Relaxed structures from a DFT study of HCOOH adsorbed on W(110), with half a layer of O in threefold hollows (2×1)

They can include metastable forms and reference structures, such as a clean host or a free molecule. Learned potentials proposed many of the starting structures, and made any amorphous part.

A slab (CH2O10W64), relaxed in r2SCAN+rVV10 with the first 32 atoms held:
77
Lattice="10.9511 0 0 -3.6504 10.3248 0 0 0 25" pbc="T T F"
W 0.913 1.291 5
W 3.65 1.291 5
W 6.388 1.291 5
W 9.126 1.291 5
W 0 3.872 5
W 2.738 3.872 5
W 5.476 3.872 5
W 8.213 3.872 5
W -0.913 6.453 5
W 1.825 6.453 5
W 4.563 6.453 5
W 7.301 6.453 5
W -1.825 9.034 5
W 0.913 9.034 5
W 3.65 9.034 5
W 6.388 9.034 5
W 0 0 7.235
W 2.738 0 7.235
W 5.476 0 7.235
W 8.213 0 7.235
W -0.913 2.581 7.235
W 1.825 2.581 7.235
W 4.563 2.581 7.235
W 7.301 2.581 7.235
W -1.825 5.162 7.235
W 0.913 5.162 7.235
W 3.65 5.162 7.235
W 6.388 5.162 7.235
W -2.738 7.744 7.235
W 0 7.744 7.235
W 2.738 7.744 7.235
W 5.476 7.744 7.235
W 8.201 3.893 9.441
W 7.269 6.458 9.438
W 0.921 1.284 9.507
W 3.639 1.288 9.476
W 6.407 1.332 9.453
W 9.119 1.305 9.455
W -0.005 3.872 9.495
W 2.724 3.877 9.462
W 5.464 3.885 9.491
W -0.931 6.449 9.474
W 1.798 6.468 9.477
W 4.535 6.475 9.501
W -1.828 9.037 9.507
W 0.894 9.044 9.503
W 6.369 9.045 9.451
W 3.631 9.055 9.523
W 9.954 2.661 11.65
W 9.024 5.248 11.628
W 8.095 7.805 11.629
W 5.426 0.147 11.676
W 10.865 0.073 11.658
W 1.86 2.538 11.731
W 4.49 2.648 11.664
W 7.33 2.571 11.677
W 0.912 5.112 11.706
W 6.394 5.145 11.702
W 3.538 5.262 11.663
W -0.039 7.689 11.739
W 5.461 7.723 11.707
W 4.595 10.304 11.714
W 2.621 7.766 11.765
W -0.865 10.309 11.843
O 0.431 3.469 12.849
O 5.902 3.498 12.839
O 1.297 0.916 12.889
O 6.95 1.001 12.88
O -0.499 5.995 12.866
O 4.984 6.063 12.859
O -1.534 8.55 12.884
O 4.107 8.664 12.893
O 1.289 8.16 13.368
C 1.365 9.559 13.61
O 0.055 10.101 13.918
H -0.479 9.454 14.418
H 2.036 9.729 14.456

A slab (CH2O10W64), relaxed in r2SCAN+rVV10 with the first 32 atoms held:
77
Lattice="10.9511 0 0 -3.6504 10.3248 0 0 0 25" pbc="T T F"
W 0.913 1.291 5
W 3.65 1.291 5
W 6.388 1.291 5
W 9.126 1.291 5
W 0 3.872 5
W 2.738 3.872 5
W 5.476 3.872 5
W 8.213 3.872 5
W -0.913 6.453 5
W 1.825 6.453 5
W 4.563 6.453 5
W 7.301 6.453 5
W -1.825 9.034 5
W 0.913 9.034 5
W 3.65 9.034 5
W 6.388 9.034 5
W 0 0 7.235
W 2.738 0 7.235
W 5.476 0 7.235
W 8.213 0 7.235
W -0.913 2.581 7.235
W 1.825 2.581 7.235
W 4.563 2.581 7.235
W 7.301 2.581 7.235
W -1.825 5.162 7.235
W 0.913 5.162 7.235
W 3.65 5.162 7.235
W 6.388 5.162 7.235
W -2.738 7.744 7.235
W 0 7.744 7.235
W 2.738 7.744 7.235
W 5.476 7.744 7.235
W 0.901 1.302 9.499
W 3.629 1.299 9.459
W 6.379 1.298 9.495
W 9.109 1.302 9.459
W -0.02 3.893 9.51
W 2.721 3.883 9.459
W 5.465 3.876 9.498
W 8.197 3.886 9.47
W -0.916 6.465 9.505
W 1.809 6.464 9.459
W 4.562 6.457 9.499
W 7.29 6.458 9.47
W -1.833 9.047 9.492
W 3.641 9.042 9.498
W 6.368 9.047 9.452
W 0.898 9.051 9.457
W 8.121 7.864 11.624
W 5.375 0.081 11.662
W 10.853 0.087 11.665
W 7.303 2.54 11.704
W 1.833 2.558 11.717
W 4.457 2.658 11.656
W 9.937 2.666 11.669
W 0.93 5.14 11.717
W 6.392 5.141 11.733
W 9.02 5.207 11.723
W 3.547 5.253 11.662
W 0.015 7.722 11.705
W 5.492 7.721 11.711
W 2.646 7.823 11.662
W -0.9 10.302 11.717
W 4.583 10.296 11.713
O 1.335 0.907 12.862
O 6.811 0.897 12.854
O 0.429 3.485 12.872
O 5.89 3.454 12.857
O -0.412 6.084 12.94
O 4.983 6.073 12.869
O -1.391 8.638 12.862
O 4.077 8.65 12.859
O 7.919 5.33 13.632
H -0.968 6.102 14.321
C 8.206 5.676 14.799
O -1.583 6.072 15.158
H 7.437 5.649 15.572

A slab (CH2O10W64), relaxed in r2SCAN+rVV10 with the first 32 atoms held:
77
Lattice="10.9511 0 0 -3.6504 10.3248 0 0 0 25" pbc="T T F"
W 0.913 1.291 5
W 3.65 1.291 5
W 6.388 1.291 5
W 9.126 1.291 5
W 0 3.872 5
W 2.738 3.872 5
W 5.476 3.872 5
W 8.213 3.872 5
W -0.913 6.453 5
W 1.825 6.453 5
W 4.563 6.453 5
W 7.301 6.453 5
W -1.825 9.034 5
W 0.913 9.034 5
W 3.65 9.034 5
W 6.388 9.034 5
W 0 0 7.235
W 2.738 0 7.235
W 5.476 0 7.235
W 8.213 0 7.235
W -0.913 2.581 7.235
W 1.825 2.581 7.235
W 4.563 2.581 7.235
W 7.301 2.581 7.235
W -1.825 5.162 7.235
W 0.913 5.162 7.235
W 3.65 5.162 7.235
W 6.388 5.162 7.235
W -2.738 7.744 7.235
W 0 7.744 7.235
W 2.738 7.744 7.235
W 5.476 7.744 7.235
W 0.904 1.299 9.497
W 3.634 1.3 9.457
W 6.38 1.304 9.496
W 9.111 1.312 9.452
W -0.01 3.881 9.495
W 2.719 3.878 9.455
W 5.463 3.884 9.503
W 8.191 3.887 9.463
W -0.921 6.46 9.498
W 1.812 6.47 9.471
W 4.543 6.475 9.506
W 7.28 6.463 9.459
W -1.829 9.042 9.495
W 0.91 9.038 9.472
W 3.644 9.048 9.502
W 6.373 9.048 9.454
W 5.385 0.087 11.646
W 3.534 5.227 11.637
W 10.861 0.083 11.653
W 1.843 2.547 11.715
W 7.309 2.564 11.717
W 4.464 2.66 11.669
W 9.935 2.665 11.657
W 0.917 5.122 11.705
W 6.39 5.142 11.728
W 9.011 5.239 11.666
W -0.013 7.708 11.702
W 5.489 7.728 11.697
W 8.099 7.828 11.659
W -0.891 10.296 11.714
W 4.583 10.305 11.697
W 2.617 7.78 11.79
O 6.819 0.906 12.849
O 1.335 0.901 12.855
O 0.418 3.475 12.852
O 5.887 3.487 12.868
O -0.49 6.056 12.854
O 4.97 6.071 12.909
O -1.402 8.641 12.853
O 4.189 8.712 12.884
O 2.074 7.627 13.907
H 4.24 6.501 14.245
C 2.626 7.307 14.966
O 3.759 6.712 15.113
H 2.12 7.514 15.912

A slab (CH2O10W64), relaxed in r2SCAN+rVV10 with the first 32 atoms held:
77
Lattice="10.9511 0 0 -3.6504 10.3248 0 0 0 25" pbc="T T F"
W 0.913 1.291 5
W 3.65 1.291 5
W 6.388 1.291 5
W 9.126 1.291 5
W 0 3.872 5
W 2.738 3.872 5
W 5.476 3.872 5
W 8.213 3.872 5
W -0.913 6.453 5
W 1.825 6.453 5
W 4.563 6.453 5
W 7.301 6.453 5
W -1.825 9.034 5
W 0.913 9.034 5
W 3.65 9.034 5
W 6.388 9.034 5
W 0 0 7.235
W 2.738 0 7.235
W 5.476 0 7.235
W 8.213 0 7.235
W -0.913 2.581 7.235
W 1.825 2.581 7.235
W 4.563 2.581 7.235
W 7.301 2.581 7.235
W -1.825 5.162 7.235
W 0.913 5.162 7.235
W 3.65 5.162 7.235
W 6.388 5.162 7.235
W -2.738 7.744 7.235
W 0 7.744 7.235
W 2.738 7.744 7.235
W 5.476 7.744 7.235
W 6.373 9.057 9.448
W 0.896 1.291 9.482
W 3.627 1.301 9.469
W 6.37 1.311 9.499
W 9.105 1.305 9.454
W -0.005 3.875 9.497
W 2.731 3.876 9.496
W 5.457 3.894 9.52
W 8.194 3.885 9.455
W -0.916 6.462 9.494
W 1.82 6.455 9.462
W 4.573 6.484 9.475
W 7.284 6.472 9.456
W -1.834 9.039 9.495
W 0.9 9.043 9.459
W 3.643 9.047 9.495
W 10.853 0.096 11.639
W 9.018 5.243 11.649
W 5.371 0.095 11.659
W 1.815 2.542 11.738
W 4.465 2.583 11.741
W 7.299 2.567 11.708
W 9.942 2.671 11.654
W 6.391 5.145 11.713
W 0.912 5.151 11.705
W 3.528 5.282 11.747
W 0.023 7.713 11.713
W 5.491 7.722 11.691
W 2.654 7.795 11.666
W 8.117 7.829 11.658
W -0.913 10.277 11.705
W 4.573 10.306 11.709
O -0.5 6.068 12.847
O -1.405 8.631 12.849
O 4.061 8.66 12.838
O 1.333 0.84 12.867
O 6.814 0.906 12.856
O 0.409 3.505 12.877
O 5.931 3.502 12.879
O 5.087 6.149 12.896
O 3.212 2.905 13.343
C 3.199 4.278 13.779
H 4.162 4.486 14.257
H 1.377 4.17 14.398
O 2.229 4.503 14.719

A slab (CH2O10W64), relaxed in r2SCAN+rVV10 with the first 32 atoms held:
77
Lattice="10.9511 0 0 -3.6504 10.3248 0 0 0 25" pbc="T T F"
W 0.913 1.291 5
W 3.65 1.291 5
W 6.388 1.291 5
W 9.126 1.291 5
W 0 3.872 5
W 2.738 3.872 5
W 5.476 3.872 5
W 8.213 3.872 5
W -0.913 6.453 5
W 1.825 6.453 5
W 4.563 6.453 5
W 7.301 6.453 5
W -1.825 9.034 5
W 0.913 9.034 5
W 3.65 9.034 5
W 6.388 9.034 5
W 0 0 7.235
W 2.738 0 7.235
W 5.476 0 7.235
W 8.213 0 7.235
W -0.913 2.581 7.235
W 1.825 2.581 7.235
W 4.563 2.581 7.235
W 7.301 2.581 7.235
W -1.825 5.162 7.235
W 0.913 5.162 7.235
W 3.65 5.162 7.235
W 6.388 5.162 7.235
W -2.738 7.744 7.235
W 0 7.744 7.235
W 2.738 7.744 7.235
W 5.476 7.744 7.235
W 9.118 1.313 9.45
W 0.899 1.296 9.486
W 3.63 1.294 9.46
W 6.383 1.301 9.494
W -0.009 3.874 9.489
W 2.725 3.88 9.491
W 5.452 3.887 9.517
W 8.193 3.881 9.454
W -0.929 6.463 9.487
W 1.813 6.465 9.467
W 4.538 6.479 9.512
W 7.276 6.467 9.456
W -1.835 9.042 9.497
W 0.911 9.041 9.474
W 6.371 9.048 9.451
W 3.658 9.059 9.486
W 10.862 0.097 11.643
W 8.995 5.25 11.649
W 5.389 0.097 11.665
W 7.319 2.55 11.704
W 1.84 2.574 11.746
W 4.504 2.604 11.682
W 9.96 2.677 11.659
W 6.386 5.129 11.71
W 0.831 5.161 11.66
W -0.021 7.734 11.716
W 5.469 7.706 11.704
W 8.097 7.841 11.665
W -0.902 10.309 11.715
W 4.581 10.284 11.69
W 3.483 5.251 11.764
W 2.591 7.735 11.791
O 1.347 0.899 12.866
O 6.84 0.89 12.854
O 0.418 3.526 12.859
O 5.946 3.474 12.859
O 3.251 3.55 12.928
O -0.524 6.075 12.855
O 5.057 6.069 12.893
O -1.424 8.657 12.859
O 4.168 8.701 12.904
C 2.262 7.016 13.739
H 1.441 6.391 14.101
H 3.737 7.903 14.461
O 3.022 7.313 14.779

A slab (CH2O10W64), relaxed in rev-vdW-DF2 with the first 32 atoms held:
77
Lattice="10.9873 0 0 -3.6624 10.3589 0 0 0 25.0825" pbc="T T F"
W 0.916 1.295 5.017
W 3.662 1.295 5.017
W 6.409 1.295 5.017
W 9.156 1.295 5.017
W 0 3.885 5.017
W 2.747 3.885 5.017
W 5.494 3.885 5.017
W 8.24 3.885 5.017
W -0.916 6.474 5.017
W 1.831 6.474 5.017
W 4.578 6.474 5.017
W 7.325 6.474 5.017
W -1.831 9.064 5.017
W 0.916 9.064 5.017
W 3.662 9.064 5.017
W 6.409 9.064 5.017
W 0 0 7.259
W 2.747 0 7.259
W 5.494 0 7.259
W 8.24 0 7.259
W -0.916 2.59 7.259
W 1.831 2.59 7.259
W 4.578 2.59 7.259
W 7.325 2.59 7.259
W -1.831 5.179 7.259
W 0.916 5.179 7.259
W 3.662 5.179 7.259
W 6.409 5.179 7.259
W -2.747 7.77 7.259
W 0 7.77 7.259
W 2.747 7.77 7.259
W 5.494 7.77 7.259
W 0.923 1.289 9.537
W 3.65 1.294 9.507
W 6.428 1.337 9.479
W 9.148 1.311 9.483
W -0.006 3.885 9.524
W 2.732 3.891 9.492
W 5.48 3.898 9.521
W 8.227 3.908 9.469
W -0.935 6.47 9.503
W 1.801 6.49 9.506
W 4.547 6.497 9.531
W 7.292 6.481 9.467
W -1.834 9.067 9.54
W 0.896 9.074 9.532
W 6.389 9.076 9.479
W 3.641 9.086 9.552
W 10.894 0.082 11.693
W 5.44 0.154 11.709
W 7.347 2.583 11.707
W 4.499 2.663 11.703
W 9.981 2.676 11.685
W 0.908 5.136 11.74
W 6.41 5.165 11.733
W 3.545 5.286 11.702
W 9.048 5.273 11.666
W 5.473 7.75 11.738
W 8.113 7.834 11.666
W 4.605 10.342 11.746
W 1.859 2.552 11.763
W -0.049 7.722 11.772
W 2.629 7.797 11.8
W -0.877 10.347 11.878
O 1.3 0.923 12.934
O 6.976 1.008 12.923
O 0.432 3.486 12.894
O 5.924 3.512 12.883
O -0.505 6.023 12.91
O 5.005 6.086 12.904
O -1.545 8.584 12.928
O 4.124 8.695 12.935
O 1.291 8.196 13.406
C 1.365 9.603 13.652
O 0.051 10.146 13.964
H -0.492 9.49 14.466
H 2.046 9.772 14.501

A slab (CH2O10W64), relaxed in vdW-DF2 with the first 32 atoms held:
77
Lattice="11.2424 0 0 -3.7475 10.5994 0 0 0 25.665" pbc="T T F"
W 0.937 1.325 5.133
W 3.747 1.325 5.133
W 6.558 1.325 5.133
W 9.369 1.325 5.133
W 0 3.975 5.133
W 2.811 3.975 5.133
W 5.622 3.975 5.133
W 8.431 3.975 5.133
W -0.937 6.625 5.133
W 1.873 6.625 5.133
W 4.684 6.625 5.133
W 7.495 6.625 5.133
W -1.874 9.274 5.133
W 0.937 9.274 5.133
W 3.747 9.274 5.133
W 6.558 9.274 5.133
W 0 0 7.428
W 2.811 0 7.428
W 5.622 0 7.428
W 8.431 0 7.428
W -0.937 2.65 7.428
W 1.873 2.65 7.428
W 4.684 2.65 7.428
W 7.495 2.65 7.428
W -1.874 5.299 7.428
W 0.937 5.299 7.428
W 3.747 5.299 7.428
W 6.558 5.299 7.428
W -2.811 7.95 7.428
W 0 7.95 7.428
W 2.811 7.95 7.428
W 5.622 7.95 7.428
W 3.734 1.322 9.727
W 9.359 1.342 9.704
W 6.579 1.37 9.706
W -0.004 3.975 9.748
W 2.797 3.981 9.717
W 5.61 3.989 9.746
W 8.419 4.001 9.688
W -0.954 6.622 9.727
W 1.842 6.639 9.726
W 7.46 6.632 9.687
W 6.537 9.287 9.7
W 0.948 1.319 9.762
W 4.654 6.65 9.755
W -1.874 9.278 9.765
W 0.92 9.288 9.762
W 3.726 9.297 9.781
W 9.247 5.395 11.935
W 8.295 8.015 11.939
W 11.132 0.083 11.965
W 5.543 0.167 12.002
W 1.92 2.602 12.042
W 7.538 2.637 11.985
W 4.599 2.707 11.979
W 10.203 2.741 11.956
W 0.943 5.245 12.018
W 6.575 5.276 12.009
W 3.615 5.419 11.975
W -0.037 7.889 12.047
W 5.618 7.923 12.013
W 4.728 10.573 12.022
W 2.684 7.954 12.075
W -0.89 10.581 12.148
O 1.327 0.931 13.211
O 7.156 1.03 13.207
O 0.445 3.554 13.172
O 6.056 3.583 13.16
O -0.517 6.147 13.189
O 5.131 6.216 13.184
O -1.582 8.776 13.202
O 4.221 8.888 13.21
O 1.337 8.399 13.72
C 1.411 9.824 13.983
O 0.071 10.364 14.318
H 2.078 9.978 14.832
H -0.445 9.721 14.852

A slab (CH2O10W64), relaxed in rev-vdW-DF2 with the first 32 atoms held:
77
Lattice="10.9873 0 0 -3.6624 10.3589 0 0 0 25.0825" pbc="T T F"
W 0.916 1.295 5.017
W 3.662 1.295 5.017
W 6.409 1.295 5.017
W 9.156 1.295 5.017
W 0 3.885 5.017
W 2.747 3.885 5.017
W 5.494 3.885 5.017
W 8.24 3.885 5.017
W -0.916 6.474 5.017
W 1.831 6.474 5.017
W 4.578 6.474 5.017
W 7.325 6.474 5.017
W -1.831 9.064 5.017
W 0.916 9.064 5.017
W 3.662 9.064 5.017
W 6.409 9.064 5.017
W 0 0 7.259
W 2.747 0 7.259
W 5.494 0 7.259
W 8.24 0 7.259
W -0.916 2.59 7.259
W 1.831 2.59 7.259
W 4.578 2.59 7.259
W 7.325 2.59 7.259
W -1.831 5.179 7.259
W 0.916 5.179 7.259
W 3.662 5.179 7.259
W 6.409 5.179 7.259
W -2.747 7.77 7.259
W 0 7.77 7.259
W 2.747 7.77 7.259
W 5.494 7.77 7.259
W 0.901 1.3 9.514
W 3.64 1.299 9.489
W 6.402 1.305 9.523
W 9.146 1.32 9.477
W -0.01 3.886 9.518
W 2.734 3.894 9.52
W 5.468 3.9 9.545
W 8.218 3.896 9.483
W -0.933 6.484 9.517
W 1.819 6.488 9.495
W 4.551 6.501 9.541
W 7.298 6.49 9.486
W -1.842 9.071 9.528
W 0.914 9.073 9.503
W 3.668 9.087 9.515
W 6.391 9.079 9.48
W 5.404 0.1 11.702
W 10.894 0.109 11.678
W 4.518 2.615 11.718
W 7.339 2.562 11.735
W 9.986 2.693 11.696
W 6.399 5.149 11.741
W 0.828 5.182 11.695
W 9.018 5.275 11.688
W 5.478 7.732 11.736
W -0.028 7.764 11.748
W 8.116 7.875 11.701
W -0.909 10.349 11.749
W 4.591 10.323 11.719
W 1.837 2.592 11.779
W 3.488 5.27 11.803
W 2.592 7.763 11.832
O 1.353 0.906 12.91
O 6.867 0.895 12.898
O 0.413 3.541 12.904
O 5.971 3.489 12.904
O -0.528 6.1 12.9
O 5.072 6.093 12.939
O -1.43 8.69 12.902
O 4.185 8.737 12.947
O 3.26 3.559 12.972
C 2.247 7.101 13.808
H 1.43 6.461 14.176
H 3.709 8.044 14.51
O 2.989 7.447 14.849

A slab (CH2O10W64), relaxed in vdW-DF2 with the first 32 atoms held:
77
Lattice="11.2424 0 0 -3.7475 10.5994 0 0 0 25.665" pbc="T T F"
W 0.937 1.325 5.133
W 3.747 1.325 5.133
W 6.558 1.325 5.133
W 9.369 1.325 5.133
W 0 3.975 5.133
W 2.811 3.975 5.133
W 5.622 3.975 5.133
W 8.431 3.975 5.133
W -0.937 6.625 5.133
W 1.873 6.625 5.133
W 4.684 6.625 5.133
W 7.495 6.625 5.133
W -1.874 9.274 5.133
W 0.937 9.274 5.133
W 3.747 9.274 5.133
W 6.558 9.274 5.133
W 0 0 7.428
W 2.811 0 7.428
W 5.622 0 7.428
W 8.431 0 7.428
W -0.937 2.65 7.428
W 1.873 2.65 7.428
W 4.684 2.65 7.428
W 7.495 2.65 7.428
W -1.874 5.299 7.428
W 0.937 5.299 7.428
W 3.747 5.299 7.428
W 6.558 5.299 7.428
W -2.811 7.95 7.428
W 0 7.95 7.428
W 2.811 7.95 7.428
W 5.622 7.95 7.428
W 0.923 1.33 9.737
W 3.725 1.327 9.708
W 6.553 1.338 9.748
W 9.359 1.352 9.695
W -0.008 3.976 9.742
W 2.797 3.983 9.743
W 8.41 3.987 9.705
W -0.951 6.635 9.741
W 1.862 6.64 9.719
W 7.468 6.641 9.707
W 0.94 9.283 9.729
W 3.755 9.297 9.747
W 6.54 9.291 9.7
W 5.598 3.989 9.772
W 4.657 6.654 9.77
W -1.883 9.282 9.75
W 11.139 0.114 11.944
W 5.521 0.114 11.976
W 7.53 2.615 12.011
W 4.621 2.658 11.989
W 10.212 2.753 11.967
W 0.855 5.298 11.969
W 6.566 5.26 12.019
W 9.215 5.397 11.961
W -0.019 7.935 12.018
W 5.625 7.903 12.015
W 8.292 8.057 11.974
W -0.913 10.582 12.024
W 4.718 10.558 11.994
W 1.895 2.639 12.057
W 3.545 5.402 12.074
W 2.637 7.921 12.151
O 1.389 0.916 13.188
O 7.035 0.903 13.18
O 0.422 3.614 13.182
O 6.116 3.558 13.179
O -0.54 6.228 13.182
O 5.197 6.225 13.217
O -1.46 8.879 13.179
O 4.305 8.946 13.23
O 3.35 3.646 13.257
C 2.253 7.428 14.203
H 1.457 6.791 14.592
H 3.692 8.439 14.9
O 2.96 7.871 15.245
